Relaxed structures: In0.3125Al0.3125Ga0.375As/In0.625Al0.375As0.1875P0.8125 on In0.625Al0.375As(001)

Each layer is strained to the substrate's lattice, and an alloy is one quasirandom cell.

Bulk In0.3125Al0.3125Ga0.375As, strained in its (001) plane (5 Al, 16 As, 6 Ga and 5 In atoms), relaxed in r2SCAN+rVV10:
32
Lattice="8.3835 0 0 0 8.3835 0 0 0 11.3013" pbc="T T T"
Al 0.03 0 0.699
Al 0.034 4.195 0.707
Al 4.164 4.195 0.715
Ga 4.158 8.382 0.706
As 6.288 0.096 1.983
As 6.279 4.093 2.006
As 2.111 4.205 2.109
As 2.095 8.371 2.087
Al 6.269 2.077 3.448
Ga 2.111 2.079 3.46
Ga 2.114 6.305 3.461
In 6.265 6.303 3.451
As 8.378 2.092 4.77
As 0.105 6.287 4.834
As 4.191 2 4.858
As 4.083 6.38 4.921
In 0.032 0.006 6.359
Ga 4.151 0.001 6.357
In 0.041 4.182 6.358
In 4.157 4.183 6.356
As 6.189 8.287 7.767
As 2.186 0.014 7.879
As 6.29 4.292 7.857
As 2.101 4.179 7.966
Al 6.271 6.309 9.247
Ga 2.115 2.079 9.27
In 6.275 2.076 9.252
Ga 2.114 6.305 9.268
As 4.196 6.288 10.648
As 8.381 6.303 10.626
As 0.107 2.087 10.687
As 4.09 2.098 10.708

Bulk In0.625Al0.375As0.1875P0.8125, strained in its (001) plane (6 Al, 3 As, 10 In and 13 P atoms), relaxed in r2SCAN+rVV10:
32
Lattice="8.3835 0 0 0 8.3835 0 0 0 11.1311" pbc="T T T"
In 0.001 0.04 0.612
In 4.196 0.082 0.647
In 0.029 4.151 0.644
In 4.166 4.113 0.678
P 6.297 4.185 2.044
P 6.298 0.006 2.104
As 2.089 0.115 2.223
P 2.089 4.073 2.157
In 6.295 2.137 3.534
In 6.287 6.246 3.526
Al 2.091 2.178 3.581
In 2.097 6.21 3.576
P 0.1 2.22 4.903
P 4.094 2.218 4.904
P 4.208 6.175 5.019
P 8.367 6.175 5.017
In -0.001 0.044 6.27
In 4.19 0.037 6.283
Al 0.018 4.155 6.31
Al 4.17 4.16 6.317
P 6.292 4.066 7.533
P 2.087 4.18 7.639
P 6.293 0.114 7.705
As 2.087 0 7.824
In 6.328 6.239 8.944
Al 6.29 2.135 8.966
Al 2.093 2.171 9.014
Al 2.05 6.202 8.996
P 4.203 2.123 10.218
P 8.373 2.121 10.222
P 0.098 6.264 10.345
As 4.094 6.267 10.344

A superlattice of the two layers (16 Al, 28 As, 9 Ga, 23 In and 20 P atoms), relaxed in r2SCAN:
96
Lattice="8.3835 0 0 0 8.3835 0 0 0 33.6642" pbc="T T T"
Al 0.031 0.031 0.694
Ga 4.157 0.038 0.693
Al 0.022 4.164 0.744
Al 4.174 4.161 0.698
As 6.286 0.118 1.969
As 6.266 4.074 2.016
As 2.097 0.009 2.074
As 2.123 4.187 2.1
Ga 2.123 6.304 3.429
In 6.262 6.308 3.42
Ga 2.117 2.083 3.461
Al 6.266 2.075 3.456
As 8.38 2.091 4.767
As 0.107 6.29 4.803
As 4.191 1.998 4.861
As 4.085 6.384 4.901
In 0.034 0.001 6.346
In 0.042 4.189 6.341
In 4.158 4.188 6.341
Ga 4.152 8.381 6.348
As 6.29 4.293 7.844
As 6.189 8.286 7.754
As 2.187 0.013 7.864
As 2.102 4.18 7.952
In 6.272 2.075 9.241
Al 6.268 6.31 9.231
Ga 2.118 2.076 9.259
Ga 2.117 6.307 9.251
As 4.195 6.288 10.634
As 8.381 6.31 10.595
As 0.107 2.079 10.671
As 4.09 2.095 10.707
Al 0.034 4.204 11.96
Al 4.159 4.202 12.007
Al 0.027 8.375 11.988
Ga 4.159 8.373 12.008
As 6.293 0.079 13.286
As 6.299 4.108 13.261
As 2.085 4.219 13.381
As 2.088 8.357 13.384
Ga 2.092 2.089 14.717
Al 6.29 2.099 14.695
Ga 2.092 6.294 14.776
In 6.29 6.28 14.761
As 4.199 2.087 16.041
As 8.374 2.083 16.052
As 0.102 6.294 16.205
As 4.088 6.292 16.195
In 4.193 0.044 17.706
In 8.382 0.044 17.715
In 0.041 4.14 17.678
In 4.15 4.14 17.671
P 6.284 4.188 19.056
P 6.284 0.002 19.175
P 2.099 4.072 19.193
As 2.099 0.113 19.295
Al 2.099 2.187 20.631
In 6.28 2.151 20.573
In 2.096 6.201 20.628
In 6.285 6.231 20.575
P 0.095 2.226 21.938
P 4.093 2.223 21.96
P 4.207 6.172 22.07
P 8.365 6.172 22.065
In 0 0.049 23.313
In 4.189 0.037 23.332
Al 0.016 4.154 23.353
Al 4.171 4.162 23.367
P 6.292 4.066 24.574
P 2.085 4.18 24.68
P 6.294 0.115 24.754
As 2.086 0.001 24.876
Al 6.289 2.142 26.008
Al 2.048 6.192 26.04
In 6.325 6.233 25.989
Al 2.093 2.18 26.06
P 4.204 2.14 27.265
P 8.371 2.138 27.263
P 0.096 6.247 27.386
As 4.093 6.251 27.391
In 0.004 0.039 28.748
In 4.197 0.082 28.792
In 0.023 4.149 28.846
In 4.175 4.113 28.889
P 6.305 0.008 30.228
As 2.084 0.118 30.347
P 6.303 4.186 30.28
P 2.086 4.071 30.37
In 6.306 2.087 31.716
In 2.094 6.25 31.735
In 6.293 6.3 31.706
Al 2.086 2.139 31.752
P 0.11 2.109 33.113
P 4.092 2.106 33.068
P 4.199 6.287 33.185
P 8.379 6.28 33.212
